Relaxed structures from a DFT study of CH3CH2I adsorbed on Co(0001)

They can include metastable forms and reference structures, such as a clean host or a free molecule. Learned potentials proposed many of the starting structures, and made any amorphous part.

A slab (C2Co64H5I, net moment 103.7 μB), relaxed in rev-vdW-DF2 with the first 32 atoms held:
72
Lattice="9.913 0 0 -4.9565 8.5849 0 0 0 25" pbc="T T F"
Co 0 1.431 6
Co 2.478 1.431 6
Co 4.957 1.431 6
Co 7.435 1.431 6
Co -1.239 3.577 6
Co 1.239 3.577 6
Co 3.717 3.577 6
Co 6.196 3.577 6
Co -2.478 5.723 6
Co 0 5.723 6
Co 2.478 5.723 6
Co 4.957 5.723 6
Co -3.717 7.87 6
Co -1.239 7.87 6
Co 1.239 7.87 6
Co 3.717 7.87 6
Co 1.239 0.715 8.001
Co 3.717 0.715 8.001
Co 6.196 0.715 8.001
Co 8.674 0.715 8.001
Co 0 2.862 8.001
Co 2.478 2.862 8.001
Co 4.957 2.862 8.001
Co 7.435 2.862 8.001
Co -1.239 5.008 8.001
Co 1.239 5.008 8.001
Co 3.717 5.008 8.001
Co 6.196 5.008 8.001
Co -2.478 7.154 8.001
Co 0 7.154 8.001
Co 2.478 7.154 8.001
Co 4.957 7.154 8.001
Co 0.009 1.426 10.038
Co 2.488 1.425 10.035
Co 4.966 1.435 10.049
Co 7.445 1.425 10.038
Co -1.23 3.573 10.035
Co 1.247 3.575 10.035
Co 6.201 3.564 10.041
Co -2.468 5.72 10.033
Co 0.011 5.721 10.041
Co 2.494 5.714 10.048
Co 4.955 5.717 10.041
Co -3.709 7.864 10.034
Co -1.229 7.867 10.04
Co 1.246 7.863 10.037
Co 3.725 7.866 10.038
Co 3.732 3.576 10.062
Co 6.228 5.017 11.95
Co 1.243 0.709 11.98
Co 3.716 0.703 11.978
Co 6.208 0.707 11.978
Co 8.682 0.713 11.982
Co 2.451 2.838 11.964
Co 4.977 2.843 12.039
Co 0.003 2.857 11.98
Co 7.455 2.855 11.973
Co -1.23 5.005 11.981
Co 1.231 5.004 11.978
Co 3.713 5.024 12.04
Co -2.47 7.155 11.979
Co 0.008 7.153 11.984
Co 2.481 7.16 11.978
Co 4.966 7.162 11.971
I 4.203 3.89 14.333
H 6.683 4.939 14.688
H 5.176 6.987 14.682
C 5.845 5.052 15.39
C 5.417 6.473 15.628
H -3.661 7.029 16.089
H 6.002 4.455 16.296
H 4.548 6.543 16.298

A slab (C2Co64H5I, net moment 103.7 μB), relaxed in rev-vdW-DF2 with the first 32 atoms held:
72
Lattice="9.913 0 0 -4.9565 8.5849 0 0 0 25" pbc="T T F"
Co 0 1.431 6
Co 2.478 1.431 6
Co 4.957 1.431 6
Co 7.435 1.431 6
Co -1.239 3.577 6
Co 1.239 3.577 6
Co 3.717 3.577 6
Co 6.196 3.577 6
Co -2.478 5.723 6
Co 0 5.723 6
Co 2.478 5.723 6
Co 4.957 5.723 6
Co -3.717 7.87 6
Co -1.239 7.87 6
Co 1.239 7.87 6
Co 3.717 7.87 6
Co 1.239 0.715 8.001
Co 3.717 0.715 8.001
Co 6.196 0.715 8.001
Co 8.674 0.715 8.001
Co 0 2.862 8.001
Co 2.478 2.862 8.001
Co 4.957 2.862 8.001
Co 7.435 2.862 8.001
Co -1.239 5.008 8.001
Co 1.239 5.008 8.001
Co 3.717 5.008 8.001
Co 6.196 5.008 8.001
Co -2.478 7.154 8.001
Co 0 7.154 8.001
Co 2.478 7.154 8.001
Co 4.957 7.154 8.001
Co 0.01 1.425 10.037
Co 2.486 1.426 10.037
Co 4.965 1.424 10.033
Co 7.446 1.435 10.046
Co -1.235 3.566 10.046
Co 1.248 3.574 10.036
Co 3.724 3.575 10.034
Co -2.478 5.716 10.048
Co 0.01 5.72 10.035
Co 2.488 5.72 10.04
Co 4.973 5.715 10.049
Co -3.709 7.866 10.038
Co -1.231 7.863 10.035
Co 1.249 7.866 10.039
Co 3.725 7.863 10.036
Co 6.215 3.577 10.058
Co 1.247 0.713 11.981
Co 3.72 0.709 11.977
Co 6.195 0.702 11.973
Co 8.687 0.706 11.977
Co 4.937 2.846 11.954
Co 7.446 2.84 12.04
Co 0.02 2.857 11.974
Co 2.482 2.857 11.979
Co -1.202 5.023 11.962
Co 1.247 5.006 11.983
Co 3.708 5.006 11.976
Co 6.184 5.015 12.04
Co -2.467 7.161 11.976
Co 0.007 7.154 11.982
Co 2.486 7.152 11.984
Co 4.96 7.159 11.978
I 6.978 3.992 14.331
H 6.012 0.896 14.707
H 4.5 2.939 14.699
C 5.339 2.834 15.4
C 5.772 1.417 15.65
H 4.941 0.863 16.12
H 6.644 1.357 16.317
H 5.182 3.439 16.301

A slab (C2Co64H5I, net moment 103.7 μB), relaxed in rev-vdW-DF2 with the first 32 atoms held:
72
Lattice="9.913 0 0 -4.9565 8.5849 0 0 0 25" pbc="T T F"
Co 0 1.431 6
Co 2.478 1.431 6
Co 4.957 1.431 6
Co 7.435 1.431 6
Co -1.239 3.577 6
Co 1.239 3.577 6
Co 3.717 3.577 6
Co 6.196 3.577 6
Co -2.478 5.723 6
Co 0 5.723 6
Co 2.478 5.723 6
Co 4.957 5.723 6
Co -3.717 7.87 6
Co -1.239 7.87 6
Co 1.239 7.87 6
Co 3.717 7.87 6
Co 1.239 0.715 8.001
Co 3.717 0.715 8.001
Co 6.196 0.715 8.001
Co 8.674 0.715 8.001
Co 0 2.862 8.001
Co 2.478 2.862 8.001
Co 4.957 2.862 8.001
Co 7.435 2.862 8.001
Co -1.239 5.008 8.001
Co 1.239 5.008 8.001
Co 3.717 5.008 8.001
Co 6.196 5.008 8.001
Co -2.478 7.154 8.001
Co 0 7.154 8.001
Co 2.478 7.154 8.001
Co 4.957 7.154 8.001
Co 0.004 1.42 10.047
Co 2.486 1.427 10.036
Co 4.963 1.428 10.033
Co -1.238 3.57 10.047
Co 1.249 3.573 10.034
Co 3.728 3.574 10.04
Co 6.212 3.569 10.049
Co -2.47 5.72 10.038
Co 0.009 5.717 10.036
Co 2.488 5.719 10.039
Co 4.964 5.716 10.037
Co -3.708 7.863 10.037
Co -1.231 7.864 10.037
Co 1.248 7.862 10.033
Co 3.728 7.873 10.047
Co 7.453 1.432 10.058
Co 1.258 0.71 11.976
Co 3.719 0.71 11.977
Co 6.177 0.697 11.953
Co 8.682 0.693 12.04
Co 0.037 2.875 11.962
Co 2.486 2.859 11.983
Co 4.948 2.858 11.975
Co 7.424 2.871 12.041
Co -1.228 5.015 11.974
Co 1.246 5.007 11.983
Co 3.725 5.005 11.984
Co 6.199 5.013 11.978
Co 0.003 7.148 11.978
Co 2.478 7.139 11.973
Co 4.969 7.145 11.977
Co -2.471 7.151 11.981
I 8.185 1.878 14.332
H 6.086 0.189 14.679
H 4.995 2.482 14.727
C 6.393 0.967 15.392
C 5.349 2.014 15.661
H 4.473 1.537 16.133
H 6.854 0.528 16.285
H 5.712 2.804 16.335

A slab (C2Co64H5I, net moment 103.7 μB), relaxed in rev-vdW-DF2 with the first 32 atoms held:
72
Lattice="9.913 0 0 -4.9565 8.5849 0 0 0 25" pbc="T T F"
Co 0 1.431 6
Co 2.478 1.431 6
Co 4.957 1.431 6
Co 7.435 1.431 6
Co -1.239 3.577 6
Co 1.239 3.577 6
Co 3.717 3.577 6
Co 6.196 3.577 6
Co -2.478 5.723 6
Co 0 5.723 6
Co 2.478 5.723 6
Co 4.957 5.723 6
Co -3.717 7.87 6
Co -1.239 7.87 6
Co 1.239 7.87 6
Co 3.717 7.87 6
Co 1.239 0.715 8.001
Co 3.717 0.715 8.001
Co 6.196 0.715 8.001
Co 8.674 0.715 8.001
Co 0 2.862 8.001
Co 2.478 2.862 8.001
Co 4.957 2.862 8.001
Co 7.435 2.862 8.001
Co -1.239 5.008 8.001
Co 1.239 5.008 8.001
Co 3.717 5.008 8.001
Co 6.196 5.008 8.001
Co -2.478 7.154 8.001
Co 0 7.154 8.001
Co 2.478 7.154 8.001
Co 4.957 7.154 8.001
Co 0.008 1.422 10.032
Co 2.487 1.425 10.037
Co 4.964 1.425 10.038
Co 7.443 1.435 10.047
Co 1.251 3.574 10.032
Co 3.728 3.573 10.037
Co 6.21 3.566 10.049
Co -2.462 5.716 10.047
Co 0 5.715 10.047
Co 2.486 5.72 10.039
Co 4.964 5.719 10.037
Co -3.709 7.862 10.037
Co -1.23 7.866 10.038
Co 1.249 7.864 10.036
Co 3.724 7.864 10.039
Co -1.239 3.578 10.058
Co 1.248 0.71 11.98
Co 3.722 0.712 11.981
Co 6.196 0.707 11.977
Co 8.687 0.699 11.974
Co 0.031 2.842 11.954
Co 7.439 2.839 12.039
Co 2.489 2.856 11.978
Co 4.95 2.857 11.977
Co -1.22 5.017 12.04
Co 1.259 5.003 11.973
Co 3.721 5.005 11.984
Co 6.17 5.022 11.963
Co -2.478 7.162 11.975
Co 0.008 7.158 11.977
Co 2.481 7.152 11.983
Co 4.96 7.152 11.985
I -1.973 4.025 14.336
H 0.148 2.364 14.691
H 1.206 4.674 14.723
C -0.168 3.143 15.399
C 0.863 4.205 15.66
H 1.748 3.74 16.129
H -0.623 2.704 16.295
H 0.493 4.992 16.333

A slab (C2Co64H5I, net moment 103.7 μB), relaxed in rev-vdW-DF2 with the first 32 atoms held:
72
Lattice="9.913 0 0 -4.9565 8.5849 0 0 0 25" pbc="T T F"
Co 0 1.431 6
Co 2.478 1.431 6
Co 4.957 1.431 6
Co 7.435 1.431 6
Co -1.239 3.577 6
Co 1.239 3.577 6
Co 3.717 3.577 6
Co 6.196 3.577 6
Co -2.478 5.723 6
Co 0 5.723 6
Co 2.478 5.723 6
Co 4.957 5.723 6
Co -3.717 7.87 6
Co -1.239 7.87 6
Co 1.239 7.87 6
Co 3.717 7.87 6
Co 1.239 0.715 8.001
Co 3.717 0.715 8.001
Co 6.196 0.715 8.001
Co 8.674 0.715 8.001
Co 0 2.862 8.001
Co 2.478 2.862 8.001
Co 4.957 2.862 8.001
Co 7.435 2.862 8.001
Co -1.239 5.008 8.001
Co 1.239 5.008 8.001
Co 3.717 5.008 8.001
Co 6.196 5.008 8.001
Co -2.478 7.154 8.001
Co 0 7.154 8.001
Co 2.478 7.154 8.001
Co 4.957 7.154 8.001
Co 0.014 1.433 10.041
Co 2.489 1.425 10.038
Co 4.963 1.426 10.038
Co 7.439 1.435 10.041
Co 1.24 3.566 10.048
Co 3.727 3.575 10.037
Co 6.212 3.567 10.048
Co -2.473 5.717 10.035
Co 0.01 5.718 10.035
Co 2.486 5.716 10.04
Co 4.964 5.715 10.041
Co -3.71 7.864 10.035
Co -1.231 7.864 10.038
Co 1.248 7.865 10.034
Co 3.726 7.862 10.033
Co -1.231 3.565 10.062
Co 8.682 0.683 11.95
Co 1.255 0.701 11.973
Co 3.724 0.71 11.982
Co 6.194 0.703 11.971
Co 0.026 2.853 12.039
Co 2.492 2.855 11.978
Co 4.953 2.856 11.978
Co 7.419 2.857 12.04
Co -1.232 5.043 11.964
Co 1.249 5.015 11.978
Co 3.723 5.002 11.984
Co 6.195 5.017 11.978
Co 2.482 7.146 11.979
Co 4.963 7.148 11.981
Co -2.473 7.153 11.98
Co 0.008 7.153 11.98
I -1.265 2.998 14.333
H 8.985 0.326 14.685
H 6.458 0.603 14.689
C 8.469 0.994 15.39
C 7.027 0.651 15.633
H 2.01 8.235 16.094
H 9.069 1.157 16.293
H 6.534 1.368 16.305
